Relaxed point defects in Sr5Sn2P6 (Pbam)

Each is one defect in a periodic cell, named by the atoms that it adds and removes. Nearby atoms may have rearranged, and its site needn't be the most stable one. Unless it was free, the lattice is the bulk crystal's, which may come from another functional.

One P vacancy (P35Sn12Sr30, charge +1), relaxed in r2SCAN:
77
Lattice="-12.2339 0 0 0 0 -12.4378 0 -13.9182 0" pbc="T T T"
P -1.626 -11.212 -12.417
Sr -4.683 -10.311 -12.436
P -7.775 -9.629 -12.42
Sr -6.187 -6.984 -12.387
P -4.424 -4.311 -12.395
Sr -7.55 -3.622 -12.42
Sr -1.439 -3.365 -12.413
P -10.128 -12.874 -10.366
P -5.121 -12.475 -10.366
Sn -2.626 -12.473 -10.369
Sn -9.035 -8.462 -10.367
P -4.012 -8.025 -10.365
P -8.354 -5.977 -10.361
P -0.854 -5.676 -10.365
Sn -3.412 -5.589 -10.365
P -7.082 -1.452 -10.364
Sn -9.576 -1.431 -10.366
P -2.073 -1.037 -10.36
Sr -7.634 -12.952 -8.289
P -1.63 -11.216 -8.315
Sr -10.711 -10.656 -8.257
Sr -4.686 -10.308 -8.293
P -7.776 -9.624 -8.311
Sr -6.186 -6.983 -8.342
P -4.425 -4.311 -8.336
Sr -7.551 -3.619 -8.307
Sr -1.44 -3.367 -8.314
P -10.565 -2.652 -8.286
Sr -4.539 -0.975 -8.294
Sr -12.232 -0.004 -8.292
Sr -1.676 -7.931 -8.168
Sr -10.663 -5.86 -8.203
P -11.269 -8.422 -6.315
P -10.132 -12.868 -6.215
P -5.118 -12.462 -6.223
Sn -2.619 -12.466 -6.22
Sn -8.75 -8.401 -6.249
P -4.067 -7.977 -6.213
P -8.216 -5.914 -6.219
Sn -3.498 -5.504 -6.214
P -0.989 -5.495 -6.212
P -7.082 -1.459 -6.224
Sn -9.581 -1.426 -6.212
P -2.076 -1.029 -6.228
Sr -12.229 -13.912 -4.148
Sr -7.666 -12.935 -4.146
P -1.65 -11.22 -4.144
Sr -10.79 -10.54 -4.148
Sr -4.675 -10.297 -4.146
P -7.808 -9.619 -4.143
Sr -1.587 -7.901 -4.146
Sr -6.146 -6.948 -4.148
Sr -10.673 -6 -4.144
P -4.474 -4.262 -4.147
Sr -7.572 -3.611 -4.147
Sr -1.458 -3.328 -4.146
P -10.571 -2.67 -4.146
Sr -4.554 -0.959 -4.147
P -10.134 -12.867 -2.082
P -5.119 -12.464 -2.071
Sn -2.62 -12.467 -2.07
P -4.067 -7.977 -2.08
P -8.213 -5.915 -2.073
Sn -3.498 -5.505 -2.08
P -0.989 -5.492 -2.08
P -7.081 -1.46 -2.064
Sn -9.58 -1.425 -2.078
P -2.074 -1.029 -2.063
P -11.273 -8.422 -1.974
Sn -8.751 -8.4 -2.038
Sr -1.676 -7.93 -0.123
Sr -10.662 -5.863 -0.089
Sr -7.634 -12.953 -0.002
Sr -10.711 -10.659 -0.035
P -10.565 -2.654 -0.007
Sr -4.533 -0.973 0.001
Sr -0.001 -0.005 0.001

One P vacancy (P35Sn12Sr30, charge -1), relaxed in r2SCAN:
77
Lattice="-12.2339 0 0 0 0 -12.4378 0 -13.9182 0" pbc="T T T"
P -1.624 -11.248 -12.436
Sr -1.579 -7.941 -12.434
Sr -1.543 -3.311 -12.435
Sn -9.724 -1.565 -10.49
P -10.117 -12.855 -10.352
P -5.123 -12.45 -10.368
Sn -2.624 -12.484 -10.373
P -11.262 -8.412 -10.363
Sn -8.758 -8.394 -10.36
P -4.017 -7.987 -10.363
P -8.228 -5.904 -10.382
Sn -3.464 -5.514 -10.369
P -0.957 -5.468 -10.387
P -7.111 -1.442 -10.364
P -2.064 -1.04 -10.377
Sr -7.733 -13.028 -8.333
P -1.647 -11.247 -8.295
Sr -10.767 -10.592 -8.294
Sr -4.666 -10.316 -8.284
P -7.768 -9.625 -8.296
Sr -1.532 -7.934 -8.282
Sr -6.129 -6.944 -8.289
Sr -10.669 -5.95 -8.285
P -4.45 -4.286 -8.299
Sr -7.592 -3.568 -8.312
Sr -1.427 -3.324 -8.277
Sr -4.579 -0.966 -8.303
Sr -12.18 -0.014 -8.303
P -10.568 -2.673 -8.247
P -10.135 -12.886 -6.223
P -5.136 -12.459 -6.221
Sn -2.638 -12.489 -6.223
P -11.244 -8.392 -6.218
Sn -8.746 -8.378 -6.222
P -4.028 -7.991 -6.223
P -8.198 -5.907 -6.217
Sn -3.472 -5.519 -6.217
P -0.979 -5.517 -6.222
Sn -9.609 -1.474 -6.221
P -7.085 -1.465 -6.222
P -2.083 -1.034 -6.216
Sr -4.667 -10.312 -4.158
Sr -6.124 -6.947 -4.15
Sr -10.671 -5.949 -4.16
Sr -1.428 -3.329 -4.162
P -10.566 -2.677 -4.193
Sr -7.734 -13.027 -4.113
P -1.651 -11.25 -4.147
Sr -10.768 -10.595 -4.145
P -7.771 -9.623 -4.145
Sr -1.534 -7.932 -4.148
P -4.453 -4.283 -4.139
Sr -7.591 -3.566 -4.133
Sr -4.582 -0.968 -4.137
Sr -12.176 -0.011 -4.137
P -10.115 -12.86 -2.093
P -5.119 -12.451 -2.077
Sn -2.62 -12.485 -2.063
P -11.26 -8.417 -2.075
Sn -8.756 -8.394 -2.076
P -4.015 -7.984 -2.076
P -8.23 -5.904 -2.058
Sn -3.459 -5.512 -2.074
P -7.103 -1.445 -2.075
P -2.06 -1.042 -2.063
P -0.951 -5.464 -2.048
Sn -9.717 -1.569 -1.953
Sr -7.745 -12.995 -0.004
Sr -10.758 -10.597 0
Sr -4.661 -10.316 -0.003
P -7.765 -9.626 0.001
Sr -6.126 -6.948 0
Sr -10.701 -6.129 -0.002
P -4.469 -4.27 -0.003
Sr -7.595 -3.551 -0.004
Sr -4.616 -0.927 -0.001
Sr -12.144 0 -0.001

One Sr vacancy (P36Sn12Sr29, charge -2), relaxed in r2SCAN:
77
Lattice="-12.2339 0 0 0 0 -12.4378 0 -13.9182 0" pbc="T T T"
Sr -1.544 -7.937 -12.433
Sr -1.28 -3.031 -12.435
Sr -4.586 -0.979 -12.436
Sn -2.645 -12.523 -10.424
P -5.166 -12.408 -10.358
P -11.283 -8.477 -10.389
Sn -8.789 -8.429 -10.384
P -4.013 -7.965 -10.366
P -8.223 -5.95 -10.364
Sn -3.444 -5.488 -10.388
P -0.952 -5.44 -10.388
P -7.069 -1.507 -10.36
Sn -9.59 -1.395 -10.419
P -10.004 -12.845 -10.311
P -2.237 -1.073 -10.302
Sr 0 0 -8.426
Sr -7.66 -12.966 -8.293
P -1.656 -11.251 -8.325
Sr -10.768 -10.606 -8.291
Sr -4.639 -10.301 -8.3
P -7.775 -9.634 -8.29
Sr -1.545 -7.925 -8.307
Sr -6.119 -6.963 -8.3
Sr -10.693 -5.993 -8.317
P -4.464 -4.288 -8.292
Sr -7.601 -3.609 -8.301
Sr -1.47 -3.317 -8.288
P -10.586 -2.67 -8.326
Sr -4.58 -0.952 -8.283
P -10.189 -12.899 -6.221
Sn -2.598 -12.475 -6.215
P -5.111 -12.438 -6.223
P -11.257 -8.413 -6.22
Sn -8.755 -8.391 -6.22
P -4.023 -7.999 -6.218
P -8.214 -5.915 -6.22
Sn -3.478 -5.524 -6.221
P -0.976 -5.503 -6.218
P -7.125 -1.477 -6.217
Sn -9.639 -1.442 -6.222
P -2.047 -1.018 -6.22
Sr -7.657 -12.966 -4.154
Sr -10.768 -10.603 -4.15
P -1.652 -11.247 -4.111
Sr -4.637 -10.305 -4.138
P -7.774 -9.632 -4.15
Sr -1.543 -7.923 -4.123
Sr -6.121 -6.96 -4.139
Sr -10.692 -5.99 -4.131
P -4.462 -4.287 -4.148
Sr -7.6 -3.612 -4.138
Sr -1.468 -3.311 -4.148
P -10.584 -2.667 -4.115
Sr -4.576 -0.951 -4.147
Sr -0.003 -13.916 -4.013
P -10 -12.846 -2.135
P -5.166 -12.408 -2.079
P -11.283 -8.477 -2.05
Sn -8.79 -8.43 -2.053
P -4.014 -7.966 -2.076
P -8.224 -5.951 -2.073
Sn -3.446 -5.488 -2.052
P -0.953 -5.44 -2.051
P -7.069 -1.509 -2.079
P -2.233 -1.073 -2.129
Sn -2.645 -12.524 -2.019
Sn -9.59 -1.395 -2.02
Sr -7.65 -12.938 -0.003
P -1.766 -11.193 -0.003
Sr -10.958 -10.888 -0.005
Sr -4.684 -10.289 0
P -7.804 -9.653 0
Sr -6.118 -6.959 -0.001
Sr -10.695 -5.977 -0.006
P -4.434 -4.263 0
Sr -7.553 -3.627 -0.001
P -10.47 -2.721 0.001

One Sn vacancy (P36Sn11Sr30, charge -4), loosely relaxed in r2SCAN:
77
Lattice="-12.2339 0 0 0 0 -12.4378 0 -13.9182 0" pbc="T T T"
Sr -10.772 -10.557 -12.405
Sr -1.544 -7.906 -12.429
Sr -4.566 -0.95 -12.378
Sr -7.852 -13.183 -12.283
Sr -7.661 -3.449 -12.314
Sr -12.015 -0.051 -12.302
P -10.138 -12.591 -10.366
Sn -2.613 -12.463 -10.37
P -5.104 -12.346 -10.368
Sn -8.764 -8.388 -10.365
P -11.269 -8.272 -10.366
P -4.033 -7.974 -10.365
P -8.191 -5.922 -10.366
Sn -3.49 -5.48 -10.371
P -0.994 -5.497 -10.366
P -6.732 -1.497 -10.366
P -2.05 -1.013 -10.362
Sr -7.854 -13.179 -8.455
Sr -7.661 -3.45 -8.425
Sr -4.57 -0.947 -8.354
Sr -12.015 -0.054 -8.432
P -1.646 -11.231 -8.276
Sr -10.775 -10.556 -8.328
Sr -4.681 -10.308 -8.274
P -7.773 -9.619 -8.282
Sr -1.542 -7.91 -8.297
Sr -6.135 -6.918 -8.295
Sr -10.659 -5.885 -8.269
P -4.478 -4.269 -8.281
Sr -1.397 -3.312 -8.266
P -10.615 -2.747 -8.205
P -10.15 -12.917 -6.203
P -5.129 -12.473 -6.22
Sn -2.623 -12.501 -6.235
P -11.256 -8.376 -6.202
Sn -8.751 -8.386 -6.222
P -4.043 -8.012 -6.215
P -8.194 -5.918 -6.214
Sn -3.5 -5.526 -6.23
P -1.012 -5.536 -6.202
Sn -9.678 -1.554 -6.245
P -7.136 -1.476 -6.197
P -2.069 -1.039 -6.224
Sr -7.738 -13.033 -4.15
Sr -12.218 -0.025 -4.152
P -1.648 -11.251 -4.147
Sr -10.772 -10.593 -4.15
Sr -4.666 -10.344 -4.149
P -7.778 -9.65 -4.147
Sr -1.561 -7.931 -4.143
Sr -6.128 -6.977 -4.149
Sr -10.683 -5.973 -4.149
P -4.481 -4.298 -4.147
Sr -7.594 -3.605 -4.149
Sr -1.464 -3.337 -4.149
P -10.604 -2.71 -4.147
Sr -4.581 -0.965 -4.146
P -10.153 -12.918 -2.098
P -5.13 -12.471 -2.078
Sn -2.624 -12.503 -2.057
P -11.261 -8.379 -2.089
Sn -8.754 -8.386 -2.071
P -4.043 -8.012 -2.083
P -8.192 -5.918 -2.079
Sn -3.495 -5.526 -2.066
P -1.007 -5.528 -2.093
Sn -9.676 -1.553 -2.055
P -7.132 -1.474 -2.101
P -2.066 -1.04 -2.07
P -10.616 -2.747 -0.097
P -1.642 -11.228 -0.022
Sr -4.679 -10.307 -0.023
P -7.773 -9.621 -0.013
Sr -6.132 -6.919 0.001
Sr -10.658 -5.887 -0.027
P -4.478 -4.266 -0.021
Sr -1.397 -3.31 -0.026

One interstitial P atom (P37Sn12Sr30, charge +1), loosely relaxed in r2SCAN:
79
Lattice="-12.2339 0 0 0 0 -12.4378 0 -13.9182 0" pbc="T T T"
Sr -10.649 -5.995 -12.437
P -7.657 -9.745 -12.337
P -5.234 -12.551 -10.48
P -10.23 -12.921 -10.378
Sn -2.541 -12.356 -10.408
P -6.664 -10.988 -10.432
P -11.226 -8.423 -10.366
P -3.986 -7.98 -10.38
P -8.181 -5.936 -10.371
Sn -3.444 -5.516 -10.389
P -0.942 -5.478 -10.379
Sn -9.619 -1.452 -10.374
P -7.102 -1.447 -10.374
P -2.229 -0.943 -10.383
Sn -8.734 -8.399 -10.332
Sr -7.771 -12.985 -8.294
P -1.616 -11.209 -8.276
Sr -10.77 -10.577 -8.278
Sr -4.593 -10.246 -8.306
P -7.723 -9.672 -8.266
Sr -1.522 -7.905 -8.295
Sr -6.098 -6.957 -8.292
Sr -10.672 -5.978 -8.3
P -4.448 -4.289 -8.317
Sr -7.579 -3.623 -8.304
Sr -1.451 -3.341 -8.307
P -10.587 -2.687 -8.304
Sr -4.599 -1.047 -8.253
Sr -0.025 -0.008 -8.301
P -5.141 -12.459 -6.298
P -10.167 -12.894 -6.226
Sn -2.645 -12.493 -6.247
P -11.268 -8.4 -6.211
Sn -8.772 -8.377 -6.189
P -4.01 -7.993 -6.235
P -8.208 -5.912 -6.221
Sn -3.466 -5.518 -6.236
P -0.969 -5.496 -6.243
P -7.106 -1.472 -6.221
Sn -9.607 -1.447 -6.23
P -2.112 -1.051 -6.241
Sr -7.687 -12.959 -4.172
P -1.667 -11.253 -4.177
Sr -10.789 -10.581 -4.154
Sr -4.671 -10.317 -4.19
P -7.774 -9.644 -4.158
Sr -1.57 -7.939 -4.173
Sr -6.103 -6.963 -4.172
Sr -10.682 -5.984 -4.161
P -4.449 -4.285 -4.161
Sr -7.561 -3.631 -4.168
Sr -1.448 -3.353 -4.169
P -10.576 -2.692 -4.16
Sr -4.564 -0.975 -4.177
Sr -0.016 -0.014 -4.175
P -10.165 -12.901 -2.107
Sn -2.641 -12.498 -2.111
P -5.138 -12.445 -2.068
P -11.235 -8.398 -2.066
Sn -8.747 -8.402 -2.127
P -4.007 -7.993 -2.109
P -8.183 -5.944 -2.078
Sn -3.46 -5.522 -2.094
P -0.954 -5.518 -2.094
Sn -9.603 -1.458 -2.094
P -7.099 -1.488 -2.101
P -2.1 -1.054 -2.102
Sr -7.782 -13.033 -0.052
P -1.587 -11.207 -0.091
Sr -4.528 -10.229 -0.08
Sr -4.583 -1.043 -0.109
Sr -10.744 -10.591 0.001
Sr -1.504 -7.889 -0.016
Sr -6.087 -6.968 -0.002
P -4.447 -4.291 -0.021
Sr -7.568 -3.624 -0.006
Sr -1.449 -3.349 -0.024
P -10.577 -2.694 -0.013
Sr -0.021 -0.015 -0.028

One interstitial P atom (P37Sn12Sr30, charge +3), loosely relaxed in r2SCAN:
79
Lattice="-12.2339 0 0 0 0 -12.4378 0 -13.9182 0" pbc="T T T"
P -7.661 -9.737 -12.287
P -10.19 -12.913 -10.384
Sn -2.52 -12.403 -10.4
P -5.376 -12.295 -10.368
P -6.951 -10.901 -10.381
P -11.273 -8.418 -10.39
Sn -8.813 -8.32 -10.368
P -3.999 -8.004 -10.376
P -8.184 -5.911 -10.38
Sn -3.446 -5.533 -10.385
P -0.943 -5.48 -10.378
Sn -9.561 -1.433 -10.392
P -7.008 -1.445 -10.387
P -2.259 -0.958 -10.381
P -7.713 -9.729 -8.423
P -1.658 -11.231 -8.29
Sr -10.775 -10.603 -8.315
Sr -1.538 -7.908 -8.315
Sr -6.082 -6.952 -8.31
Sr -10.678 -5.952 -8.309
P -4.432 -4.306 -8.306
Sr -7.549 -3.613 -8.306
Sr -1.438 -3.368 -8.286
P -10.552 -2.673 -8.337
Sr -0.012 -0.03 -8.301
Sr -7.763 -13.025 -8.238
Sr -4.571 -10.229 -8.201
Sr -4.572 -1.081 -8.208
P -5.141 -12.476 -6.263
P -11.239 -8.391 -6.266
P -10.171 -12.893 -6.229
Sn -2.642 -12.524 -6.222
Sn -8.756 -8.344 -6.161
P -4.017 -7.999 -6.222
P -8.195 -5.91 -6.238
P -0.948 -5.557 -6.224
Sn -3.46 -5.532 -6.226
Sn -9.608 -1.455 -6.232
P -7.105 -1.472 -6.226
P -2.089 -1.067 -6.232
Sr -7.681 -12.962 -4.173
P -1.668 -11.265 -4.164
Sr -10.788 -10.593 -4.172
Sr -4.669 -10.328 -4.159
P -7.777 -9.642 -4.162
Sr -1.586 -7.976 -4.167
Sr -6.09 -6.962 -4.164
Sr -10.698 -5.941 -4.175
P -4.429 -4.295 -4.156
Sr -7.548 -3.628 -4.175
Sr -1.435 -3.357 -4.166
P -10.565 -2.69 -4.161
Sr -4.557 -0.995 -4.164
Sr -0.006 -0.017 -4.169
Sn -8.765 -8.342 -2.176
P -10.157 -12.892 -2.109
Sn -2.637 -12.522 -2.1
P -11.242 -8.382 -2.071
P -4.002 -8 -2.105
P -8.189 -5.913 -2.084
Sn -3.448 -5.534 -2.092
P -0.932 -5.545 -2.095
Sn -9.587 -1.451 -2.101
P -7.083 -1.486 -2.118
P -2.086 -1.07 -2.096
P -5.137 -12.467 -2.042
Sr -7.753 -13.055 -0.111
P -1.63 -11.22 -0.051
Sr -4.558 -10.224 -0.101
Sr -4.562 -1.075 -0.131
Sr -10.748 -10.608 -0.013
Sr -1.531 -7.906 -0.007
Sr -6.07 -6.955 -0.014
Sr -10.674 -5.953 -0.013
P -4.429 -4.301 -0.022
Sr -7.544 -3.618 -0.03
Sr -1.439 -3.361 -0.029
P -10.545 -2.679 -0.008
Sr 0.001 -0.025 -0.042

One interstitial P atom (P37Sn12Sr30, charge -1), loosely relaxed in r2SCAN:
79
Lattice="-12.2339 0 0 0 0 -12.4378 0 -13.9182 0" pbc="T T T"
P -10.235 -12.899 -10.386
P -4.964 -12.863 -10.392
Sn -2.476 -12.447 -10.386
P -6.422 -11.274 -10.383
P -11.231 -8.411 -10.384
Sn -8.716 -8.429 -10.374
P -4.013 -7.986 -10.381
P -8.196 -5.936 -10.379
Sn -3.466 -5.533 -10.383
P -0.96 -5.5 -10.384
P -7.118 -1.458 -10.379
Sn -9.621 -1.427 -10.378
P -2.066 -1.03 -10.384
Sr -7.735 -12.952 -8.308
P -1.583 -11.214 -8.271
Sr -10.75 -10.548 -8.291
Sr -4.631 -10.333 -8.329
Sr -1.542 -7.923 -8.293
Sr -6.132 -6.976 -8.29
Sr -10.667 -6.003 -8.317
P -4.458 -4.294 -8.313
Sr -7.581 -3.622 -8.31
Sr -1.446 -3.34 -8.32
P -10.579 -2.687 -8.298
Sr -12.227 -0.009 -8.292
P -7.761 -9.628 -8.239
Sr -4.552 -1.045 -8.247
P -10.15 -12.881 -6.222
P -5.137 -12.469 -6.25
Sn -2.642 -12.477 -6.244
P -11.313 -8.394 -6.213
Sn -8.801 -8.337 -6.241
P -4.025 -7.997 -6.234
P -8.231 -5.86 -6.21
Sn -3.484 -5.522 -6.234
P -0.988 -5.481 -6.243
P -7.102 -1.463 -6.227
Sn -9.6 -1.438 -6.229
P -2.091 -1.039 -6.223
Sr -0.003 -13.907 -4.162
Sr -7.683 -12.931 -4.161
P -1.671 -11.239 -4.17
Sr -10.799 -10.551 -4.162
Sr -4.686 -10.296 -4.167
P -7.82 -9.578 -4.168
Sr -1.556 -7.908 -4.158
Sr -6.132 -6.94 -4.161
Sr -10.694 -5.975 -4.167
P -4.465 -4.269 -4.165
Sr -7.583 -3.604 -4.162
Sr -1.463 -3.342 -4.162
P -10.593 -2.67 -4.163
Sr -4.577 -0.955 -4.169
P -10.147 -12.885 -2.109
P -5.138 -12.466 -2.09
Sn -2.642 -12.476 -2.095
P -11.308 -8.384 -2.113
Sn -8.797 -8.337 -2.09
P -4.024 -7.994 -2.096
P -8.229 -5.857 -2.107
Sn -3.484 -5.52 -2.095
P -0.988 -5.483 -2.083
P -7.1 -1.464 -2.092
Sn -9.599 -1.441 -2.098
P -2.095 -1.038 -2.102
P -1.587 -11.217 -0.066
P -7.764 -9.629 -0.077
Sr -4.555 -1.052 -0.09
Sr -7.726 -12.956 -0.018
Sr -10.748 -10.547 -0.04
Sr -4.642 -10.33 -0.004
Sr -1.542 -7.926 -0.024
Sr -6.133 -6.978 -0.033
Sr -10.662 -6.004 -0.015
P -4.454 -4.295 -0.015
Sr -7.578 -3.621 -0.013
Sr -1.443 -3.342 -0.01
P -10.577 -2.686 -0.023
Sr -12.224 -0.005 -0.038

One interstitial P atom (P37Sn12Sr30, charge +2, atomic moments summing to 0.5 μB), loosely relaxed in r2SCAN:
79
Lattice="-12.2339 0 0 0 0 -12.4378 0 -13.9182 0" pbc="T T T"
P -7.662 -9.73 -12.331
P -10.209 -12.915 -10.383
P -5.285 -12.451 -10.424
Sn -2.518 -12.401 -10.411
P -6.757 -10.948 -10.419
P -11.245 -8.424 -10.38
P -3.995 -7.991 -10.38
P -8.18 -5.926 -10.373
Sn -3.444 -5.524 -10.379
P -0.943 -5.482 -10.38
Sn -9.584 -1.438 -10.387
P -7.044 -1.442 -10.382
P -2.237 -0.967 -10.386
Sn -8.766 -8.371 -10.338
Sr -7.772 -12.994 -8.268
P -1.651 -11.216 -8.292
Sr -10.778 -10.588 -8.295
P -7.737 -9.684 -8.301
Sr -1.531 -7.893 -8.304
Sr -6.09 -6.956 -8.293
Sr -10.676 -5.971 -8.299
P -4.448 -4.292 -8.312
Sr -7.567 -3.615 -8.3
Sr -1.449 -3.358 -8.297
P -10.569 -2.676 -8.326
Sr -0.024 -0.017 -8.303
Sr -4.592 -10.219 -8.241
Sr -4.585 -1.066 -8.227
P -5.143 -12.463 -6.283
P -10.174 -12.896 -6.231
Sn -2.646 -12.512 -6.239
P -11.259 -8.404 -6.231
Sn -8.762 -8.367 -6.182
P -4.014 -7.992 -6.221
P -8.207 -5.911 -6.226
Sn -3.464 -5.52 -6.237
P -0.961 -5.518 -6.231
Sn -9.606 -1.452 -6.233
P -7.105 -1.466 -6.225
P -2.101 -1.061 -6.235
Sr -7.685 -12.958 -4.176
P -1.669 -11.258 -4.177
Sr -10.789 -10.59 -4.159
Sr -4.673 -10.321 -4.171
P -7.777 -9.646 -4.16
Sr -1.574 -7.953 -4.171
Sr -6.104 -6.965 -4.165
Sr -10.688 -5.966 -4.162
P -4.443 -4.293 -4.161
Sr -7.558 -3.627 -4.175
Sr -1.443 -3.356 -4.163
P -10.573 -2.691 -4.161
Sr -4.564 -0.987 -4.172
Sr -0.011 -0.018 -4.172
P -10.162 -12.895 -2.108
P -5.139 -12.454 -2.05
Sn -2.642 -12.51 -2.112
P -11.237 -8.399 -2.064
Sn -8.751 -8.38 -2.146
P -4.005 -7.99 -2.112
P -8.19 -5.931 -2.081
Sn -3.454 -5.522 -2.092
P -0.944 -5.528 -2.092
Sn -9.596 -1.453 -2.1
P -7.092 -1.485 -2.109
P -2.095 -1.06 -2.099
Sr -7.766 -13.043 -0.09
P -1.614 -11.217 -0.072
Sr -4.545 -10.21 -0.102
Sr -4.567 -1.062 -0.125
Sr -10.746 -10.601 -0.002
Sr -1.516 -7.892 -0.015
Sr -6.079 -6.963 -0.011
Sr -10.655 -5.979 0.001
P -4.438 -4.297 -0.015
Sr -7.557 -3.621 -0.024
Sr -1.439 -3.359 -0.028
P -10.557 -2.686 -0.01
Sr -0.008 -0.024 -0.041

One interstitial Sr atom (P36Sn12Sr31, charge +2), relaxed in r2SCAN:
79
Lattice="-12.2339 0 0 0 0 -12.4378 0 -13.9182 0" pbc="T T T"
Sr -7.571 -3.591 -12.422
P -10.58 -2.667 -12.432
Sr -4.484 -0.979 -12.429
P -10.214 -12.831 -10.381
Sn -2.527 -12.455 -10.392
P -5.013 -12.448 -10.383
Sr -7.629 -11.356 -10.385
P -11.301 -8.431 -10.383
Sn -8.844 -8.256 -10.385
P -4.045 -8 -10.381
P -8.222 -5.856 -10.377
Sn -3.483 -5.522 -10.383
P -0.981 -5.511 -10.38
Sn -9.604 -1.38 -10.381
P -7.105 -1.217 -10.38
P -2.06 -1.027 -10.377
P -1.656 -11.245 -8.266
Sr -1.572 -7.896 -8.295
Sr -6.11 -6.934 -8.3
Sr -10.716 -5.958 -8.296
P -4.47 -4.268 -8.325
Sr -7.57 -3.588 -8.342
Sr -1.459 -3.357 -8.312
P -10.58 -2.667 -8.33
Sr -4.491 -0.983 -8.34
Sr -0.016 -0.014 -8.283
Sr -10.851 -10.56 -8.244
Sr -4.585 -10.266 -8.247
P -7.81 -9.552 -8.242
Sr -7.656 -13.219 -7.865
P -10.167 -12.938 -6.199
P -5.162 -12.461 -6.227
Sn -2.657 -12.519 -6.214
P -11.297 -8.4 -6.217
Sn -8.816 -8.34 -6.17
P -4.043 -7.979 -6.23
P -8.233 -5.907 -6.248
Sn -3.496 -5.503 -6.24
P -0.996 -5.501 -6.237
P -7.129 -1.587 -6.169
Sn -9.654 -1.519 -6.193
P -2.125 -1.062 -6.241
Sr -7.708 -12.973 -4.158
P -1.696 -11.263 -4.158
Sr -10.823 -10.594 -4.167
Sr -4.692 -10.295 -4.163
P -7.815 -9.637 -4.161
Sr -1.593 -7.927 -4.161
Sr -6.125 -6.969 -4.162
Sr -10.762 -5.971 -4.167
P -4.493 -4.297 -4.16
Sr -7.62 -3.726 -4.162
Sr -1.515 -3.358 -4.163
P -10.653 -2.737 -4.161
Sr -4.604 -1.024 -4.168
Sr -0.051 -0.033 -4.17
P -7.128 -1.585 -2.158
P -10.169 -12.937 -2.131
P -5.162 -12.466 -2.104
Sn -2.658 -12.522 -2.102
P -11.299 -8.401 -2.109
Sn -8.817 -8.341 -2.15
P -4.043 -7.98 -2.096
P -8.236 -5.908 -2.073
Sn -3.494 -5.504 -2.083
P -0.994 -5.499 -2.088
Sn -9.653 -1.517 -2.13
P -2.12 -1.063 -2.09
Sr -7.649 -13.232 -0.454
P -1.646 -11.231 -0.066
Sr -10.845 -10.562 -0.082
Sr -4.583 -10.268 -0.079
P -7.805 -9.558 -0.087
Sr -1.573 -7.891 -0.023
Sr -6.111 -6.936 -0.021
Sr -10.716 -5.961 -0.034
P -4.47 -4.264 -0.001
Sr -1.457 -3.353 -0.008
Sr -0.021 -0.009 -0.042

One interstitial Sn atom (P36Sn13Sr30, charge +4), relaxed in r2SCAN:
79
Lattice="-12.2339 0 0 0 0 -12.4378 0 -13.9182 0" pbc="T T T"
Sr -4.687 -10.256 -12.419
Sr -6.109 -6.931 -12.428
P -4.45 -4.294 -12.397
Sr -7.58 -3.601 -12.433
Sr -1.461 -3.394 -12.43
P -1.708 -11.254 -12.343
P -10.255 -12.731 -10.372
Sn -2.858 -12.647 -10.356
P -5.279 -12.486 -10.358
Sn -0.092 -11.103 -10.366
P -11.345 -8.768 -10.374
Sn -8.701 -8.512 -10.368
P -4.009 -8.015 -10.363
P -8.39 -6.024 -10.367
Sn -3.427 -5.563 -10.367
P -0.894 -5.554 -10.364
Sn -9.721 -1.503 -10.369
P -7.26 -1.342 -10.362
P -2.09 -1.075 -10.363
P -1.702 -11.268 -8.366
Sr -4.684 -10.257 -8.295
Sr -6.109 -6.932 -8.3
P -4.45 -4.297 -8.335
Sr -7.579 -3.606 -8.295
Sr -1.462 -3.393 -8.298
P -10.611 -2.656 -8.254
Sr -4.584 -1.049 -8.253
Sr -7.647 -12.953 -8.238
P -7.733 -9.621 -8.25
Sr -1.582 -7.901 -8.247
Sr -10.692 -5.899 -8.206
Sr -0.032 -0.05 -8.202
Sr -10.522 -10.551 -7.88
P -10.13 -12.921 -6.183
P -5.101 -12.483 -6.245
P -11.214 -8.297 -6.189
Sn -8.698 -8.287 -6.173
P -4.029 -7.997 -6.227
P -8.169 -5.846 -6.218
Sn -3.483 -5.518 -6.229
P -0.983 -5.517 -6.226
Sn -9.565 -1.459 -6.182
P -7.066 -1.423 -6.223
P -2.095 -1.088 -6.202
Sn -2.65 -12.586 -6.102
Sr -10.779 -10.514 -4.151
Sr -10.675 -5.912 -4.154
Sr -7.669 -12.911 -4.146
P -1.642 -11.256 -4.14
Sr -4.647 -10.266 -4.143
P -7.757 -9.598 -4.144
Sr -1.563 -7.879 -4.145
Sr -6.071 -6.932 -4.149
P -4.439 -4.281 -4.148
Sr -7.531 -3.611 -4.148
Sr -1.437 -3.384 -4.148
P -10.553 -2.686 -4.136
Sr -4.608 -1.078 -4.146
Sr -12.205 -0.03 -4.147
Sn -2.653 -12.588 -2.182
P -10.123 -12.915 -2.115
P -11.216 -8.287 -2.114
Sn -8.698 -8.28 -2.118
P -4.034 -7.998 -2.066
P -8.16 -5.841 -2.077
Sn -3.484 -5.519 -2.067
P -0.984 -5.518 -2.07
Sn -9.557 -1.453 -2.098
P -7.058 -1.423 -2.068
P -2.093 -1.085 -2.083
P -5.106 -12.486 -2.036
Sr -10.525 -10.544 -0.421
Sr -10.689 -5.901 -0.1
Sr -0.028 -0.048 -0.086
Sr -7.65 -12.945 -0.049
P -7.732 -9.624 -0.045
Sr -1.589 -7.896 -0.041
P -10.611 -2.663 -0.042
Sr -4.58 -1.048 -0.029
